Relaxed structures from a DFT study of Co(CH3NC(CH3)NCH2) adsorbed on Co(0001)

They can include metastable forms and reference structures, such as a clean host or a free molecule. Learned potentials proposed many of the starting structures, and made any amorphous part.

A slab (C4Co65H8N2, net moment 105.4 μB), relaxed in rev-vdW-DF2 with the first 32 atoms held:
79
Lattice="9.913 0 0 -4.9565 8.5849 0 0 0 25" pbc="T T F"
Co 0 1.431 6
Co 2.478 1.431 6
Co 4.957 1.431 6
Co 7.435 1.431 6
Co -1.239 3.577 6
Co 1.239 3.577 6
Co 3.717 3.577 6
Co 6.196 3.577 6
Co -2.478 5.723 6
Co 0 5.723 6
Co 2.478 5.723 6
Co 4.957 5.723 6
Co -3.717 7.87 6
Co -1.239 7.87 6
Co 1.239 7.87 6
Co 3.717 7.87 6
Co 1.239 0.715 8.001
Co 3.717 0.715 8.001
Co 6.196 0.715 8.001
Co 8.674 0.715 8.001
Co 0 2.862 8.001
Co 2.478 2.862 8.001
Co 4.957 2.862 8.001
Co 7.435 2.862 8.001
Co -1.239 5.008 8.001
Co 1.239 5.008 8.001
Co 3.717 5.008 8.001
Co 6.196 5.008 8.001
Co -2.478 7.154 8.001
Co 0 7.154 8.001
Co 2.478 7.154 8.001
Co 4.957 7.154 8.001
Co -0.011 1.419 10.029
Co 2.499 1.432 10.008
Co -1.244 3.571 10.047
Co 1.24 3.574 10.033
Co 3.716 3.577 10.029
Co -2.479 5.718 10.033
Co -0.001 5.723 10.034
Co 2.481 5.724 10.033
Co 4.966 5.704 10.007
Co -3.707 7.863 10.045
Co -1.235 7.873 10.032
Co 1.242 7.876 10.046
Co 3.721 7.886 10.028
Co 4.973 1.425 10.051
Co 7.454 1.419 10.091
Co 6.208 3.565 10.051
Co 4.916 7.088 11.95
Co 3.711 0.709 11.985
Co 1.277 0.782 11.952
Co 0.008 2.876 11.963
Co 2.477 2.872 11.972
Co 4.918 2.882 11.955
Co 7.408 2.864 12.049
Co -1.241 5.004 11.973
Co 1.231 5.012 11.975
Co 3.707 5.002 11.972
Co 6.197 5.017 11.985
Co -2.44 7.132 12.018
Co 2.469 7.139 11.962
Co 0.002 7.157 11.973
Co 6.182 0.736 12.051
Co 8.746 0.674 12.143
C 7.121 1.598 13.74
Co -3.896 7.966 13.664
N 8.339 0.89 13.969
H 7.133 2.66 14.103
H 6.208 1.111 14.16
C 8.843 0.546 15.151
N -4.869 8.456 15.215
H 7.214 1.501 16.201
C 8.112 0.912 16.415
H -3.407 7.516 16.376
C -4.344 8.072 16.52
H 7.811 0.006 16.962
H 8.762 1.496 17.084
H 4.875 7.416 17.074
H 0.841 0.363 17.154

A slab (C4Co65H8N2, net moment 105.7 μB), relaxed in rev-vdW-DF2 with the first 32 atoms held:
79
Lattice="9.913 0 0 -4.9565 8.5849 0 0 0 25" pbc="T T F"
Co 0 1.431 6
Co 2.478 1.431 6
Co 4.957 1.431 6
Co 7.435 1.431 6
Co -1.239 3.577 6
Co 1.239 3.577 6
Co 3.717 3.577 6
Co 6.196 3.577 6
Co -2.478 5.723 6
Co 0 5.723 6
Co 2.478 5.723 6
Co 4.957 5.723 6
Co -3.717 7.87 6
Co -1.239 7.87 6
Co 1.239 7.87 6
Co 3.717 7.87 6
Co 1.239 0.715 8.001
Co 3.717 0.715 8.001
Co 6.196 0.715 8.001
Co 8.674 0.715 8.001
Co 0 2.862 8.001
Co 2.478 2.862 8.001
Co 4.957 2.862 8.001
Co 7.435 2.862 8.001
Co -1.239 5.008 8.001
Co 1.239 5.008 8.001
Co 3.717 5.008 8.001
Co 6.196 5.008 8.001
Co -2.478 7.154 8.001
Co 0 7.154 8.001
Co 2.478 7.154 8.001
Co 4.957 7.154 8.001
Co 0.011 1.422 10.027
Co 2.478 1.41 10.002
Co 4.965 1.448 10.046
Co 7.445 1.431 10.04
Co -1.237 3.581 10.031
Co 1.232 3.577 10.038
Co 6.198 3.572 10.047
Co -2.47 5.723 10.028
Co -0.006 5.727 10.011
Co 2.511 5.713 10.035
Co -3.714 7.856 10.036
Co -1.229 7.872 10.031
Co 1.246 7.864 10.031
Co 3.723 7.866 10.038
Co 3.727 3.591 10.061
Co 4.946 5.706 10.079
Co 2.479 2.793 11.924
Co 1.23 0.7 11.982
Co 3.726 0.708 11.958
Co 6.201 0.7 11.972
Co 8.669 0.71 11.975
Co -0.058 2.828 12.004
Co 7.439 2.849 11.991
Co -1.184 5.006 11.984
Co 6.257 5.04 11.983
Co 1.236 5.091 11.957
Co -2.46 7.166 11.964
Co 0.008 7.169 11.974
Co 2.497 7.156 11.981
Co 4.946 7.155 11.977
Co 4.966 2.865 12.081
Co 3.682 4.971 12.205
Co 1.309 3.663 13.653
C 5.864 3.978 13.671
N 4.446 3.892 13.823
H 6.226 5.063 13.8
H 6.492 3.351 14.319
C 3.892 3.218 14.879
N 2.577 3.133 14.977
H 5.4 1.787 15.414
H 0.869 2.351 15.9
C 4.809 2.587 15.891
H 2.275 1.275 15.988
C 1.96 2.331 16.036
H 5.514 3.33 16.291
H 4.259 2.148 16.727
H 2.178 2.733 17.039

A slab (C4Co65H8N2, net moment 105.4 μB), relaxed in rev-vdW-DF2 with the first 32 atoms held:
79
Lattice="9.913 0 0 -4.9565 8.5849 0 0 0 25" pbc="T T F"
Co 0 1.431 6
Co 2.478 1.431 6
Co 4.957 1.431 6
Co 7.435 1.431 6
Co -1.239 3.577 6
Co 1.239 3.577 6
Co 3.717 3.577 6
Co 6.196 3.577 6
Co -2.478 5.723 6
Co 0 5.723 6
Co 2.478 5.723 6
Co 4.957 5.723 6
Co -3.717 7.87 6
Co -1.239 7.87 6
Co 1.239 7.87 6
Co 3.717 7.87 6
Co 1.239 0.715 8.001
Co 3.717 0.715 8.001
Co 6.196 0.715 8.001
Co 8.674 0.715 8.001
Co 0 2.862 8.001
Co 2.478 2.862 8.001
Co 4.957 2.862 8.001
Co 7.435 2.862 8.001
Co -1.239 5.008 8.001
Co 1.239 5.008 8.001
Co 3.717 5.008 8.001
Co 6.196 5.008 8.001
Co -2.478 7.154 8.001
Co 0 7.154 8.001
Co 2.478 7.154 8.001
Co 4.957 7.154 8.001
Co 0.01 1.406 9.998
Co 2.478 1.425 10.033
Co 4.958 1.427 10.036
Co 7.44 1.446 10.049
Co -1.242 3.592 10.049
Co 1.255 3.578 10.039
Co 3.722 3.585 10.028
Co -0.02 5.713 10.034
Co 2.492 5.726 10.018
Co 4.962 5.72 10.019
Co -3.714 7.855 10.037
Co -1.235 7.869 10.039
Co 1.241 7.865 10.034
Co 3.715 7.869 10.035
Co 6.205 3.579 10.052
Co -2.466 5.704 10.081
Co -0.007 2.782 11.913
Co 1.254 0.703 11.981
Co 3.725 0.71 11.982
Co 6.198 0.718 11.979
Co 8.675 0.701 11.967
Co 2.524 2.839 12.017
Co 4.949 2.848 11.96
Co 3.696 5.005 11.987
Co 6.151 5.024 12.014
Co 1.255 5.084 11.968
Co -2.466 7.155 11.975
Co -0.009 7.156 11.981
Co 2.472 7.167 11.978
Co 4.946 7.155 11.966
Co 7.44 2.875 12.054
Co -1.212 4.963 12.181
Co 1.09 3.634 13.657
N -2.034 4.122 13.804
C 6.568 4.747 13.92
H 5.801 4.115 14.395
H -3.285 5.722 14.435
C -1.543 3.366 14.83
N -0.252 3.071 14.888
H 6.568 2.348 15.41
H 1.31 1.892 15.632
H -0.27 1.089 15.683
C 0.239 2.057 15.826
C 7.404 2.888 15.882
H 6.978 3.748 16.421
H 7.878 2.223 16.608
H 0.135 2.377 16.875

A slab (C4Co65H8N2, net moment 105.4 μB), relaxed in rev-vdW-DF2 with the first 32 atoms held:
79
Lattice="9.913 0 0 -4.9565 8.5849 0 0 0 25" pbc="T T F"
Co 0 1.431 6
Co 2.478 1.431 6
Co 4.957 1.431 6
Co 7.435 1.431 6
Co -1.239 3.577 6
Co 1.239 3.577 6
Co 3.717 3.577 6
Co 6.196 3.577 6
Co -2.478 5.723 6
Co 0 5.723 6
Co 2.478 5.723 6
Co 4.957 5.723 6
Co -3.717 7.87 6
Co -1.239 7.87 6
Co 1.239 7.87 6
Co 3.717 7.87 6
Co 1.239 0.715 8.001
Co 3.717 0.715 8.001
Co 6.196 0.715 8.001
Co 8.674 0.715 8.001
Co 0 2.862 8.001
Co 2.478 2.862 8.001
Co 4.957 2.862 8.001
Co 7.435 2.862 8.001
Co -1.239 5.008 8.001
Co 1.239 5.008 8.001
Co 3.717 5.008 8.001
Co 6.196 5.008 8.001
Co -2.478 7.154 8.001
Co 0 7.154 8.001
Co 2.478 7.154 8.001
Co 4.957 7.154 8.001
Co -0.012 1.419 10.028
Co 2.499 1.432 10.007
Co -1.243 3.571 10.046
Co 1.24 3.574 10.033
Co 3.717 3.577 10.029
Co -2.479 5.718 10.032
Co -0.001 5.724 10.034
Co 2.482 5.724 10.033
Co 4.966 5.704 10.007
Co -3.707 7.863 10.045
Co -1.235 7.873 10.032
Co 1.242 7.876 10.046
Co 3.722 7.885 10.029
Co 4.973 1.426 10.051
Co 7.454 1.42 10.091
Co 6.208 3.565 10.051
Co 3.71 0.709 11.985
Co 6.18 0.736 12.049
Co 1.276 0.783 11.951
Co 0.008 2.877 11.963
Co 2.478 2.872 11.972
Co 4.919 2.883 11.955
Co -1.241 5.004 11.973
Co 1.231 5.012 11.975
Co 3.708 5.003 11.972
Co 6.197 5.017 11.985
Co -2.44 7.132 12.018
Co 2.469 7.139 11.963
Co 4.917 7.088 11.951
Co 0.002 7.157 11.973
Co 8.745 0.674 12.143
Co 7.409 2.864 12.05
C 7.129 1.61 13.739
Co -3.892 7.971 13.665
N 8.349 0.906 13.969
H 6.214 1.088 14.121
H 7.111 2.654 14.141
C 8.881 0.61 15.152
N -4.828 8.526 15.216
H 7.237 1.542 16.2
C 8.178 1.027 16.416
H -3.314 7.678 16.381
C -4.262 8.215 16.524
H 7.96 0.151 17.046
H 8.817 1.701 17.008
H 0.913 0.538 17.113
H 4.989 7.565 17.123

A slab (C4Co65H8N2, net moment 104.9 μB), relaxed in rev-vdW-DF2 with the first 32 atoms held:
79
Lattice="9.913 0 0 -4.9565 8.5849 0 0 0 25" pbc="T T F"
Co 0 1.431 6
Co 2.478 1.431 6
Co 4.957 1.431 6
Co 7.435 1.431 6
Co -1.239 3.577 6
Co 1.239 3.577 6
Co 3.717 3.577 6
Co 6.196 3.577 6
Co -2.478 5.723 6
Co 0 5.723 6
Co 2.478 5.723 6
Co 4.957 5.723 6
Co -3.717 7.87 6
Co -1.239 7.87 6
Co 1.239 7.87 6
Co 3.717 7.87 6
Co 1.239 0.715 8.001
Co 3.717 0.715 8.001
Co 6.196 0.715 8.001
Co 8.674 0.715 8.001
Co 0 2.862 8.001
Co 2.478 2.862 8.001
Co 4.957 2.862 8.001
Co 7.435 2.862 8.001
Co -1.239 5.008 8.001
Co 1.239 5.008 8.001
Co 3.717 5.008 8.001
Co 6.196 5.008 8.001
Co -2.478 7.154 8.001
Co 0 7.154 8.001
Co 2.478 7.154 8.001
Co 4.957 7.154 8.001
Co 0.013 1.42 10.04
Co 7.448 1.429 10.046
Co -1.26 3.579 9.981
Co 1.265 3.57 10.03
Co 3.703 3.56 10.047
Co 6.192 3.566 10.032
Co -2.476 5.723 10.016
Co 0.003 5.713 10.023
Co 2.482 5.727 10.033
Co 4.96 5.715 10.019
Co -3.703 7.862 10.025
Co -1.243 7.878 10.041
Co 1.249 7.869 10.033
Co 3.727 7.88 10.043
Co 2.479 1.433 10.095
Co 4.948 1.412 10.051
Co -0.054 2.942 11.912
Co 0.038 7.147 11.949
Co 4.94 7.14 11.948
Co 6.223 0.714 11.977
Co 8.701 0.744 12.034
Co 4.983 2.863 11.956
Co 7.441 2.857 11.986
Co -1.231 5.003 11.953
Co 1.247 5.035 11.978
Co 3.726 5.02 11.954
Co 6.195 4.998 11.953
Co -2.434 7.078 11.999
Co 2.498 7.168 11.981
Co 1.251 0.632 12.084
Co 3.757 0.722 12.108
Co 2.498 2.917 12.137
N 2.459 0.234 13.636
Co 0.774 2.146 13.754
C -2.422 7.429 13.947
C 3.31 1.221 14.124
N 2.685 2.49 14.095
H -3.359 7.061 14.389
H -1.538 7.11 14.515
H 4.282 3.769 14.722
H 2.642 4.446 14.825
H -0.093 8.549 14.925
C 3.232 3.532 14.972
C 4.354 0.907 15.158
H 5.119 1.693 15.183
H 3.174 3.231 16.033
H 3.896 0.826 16.162
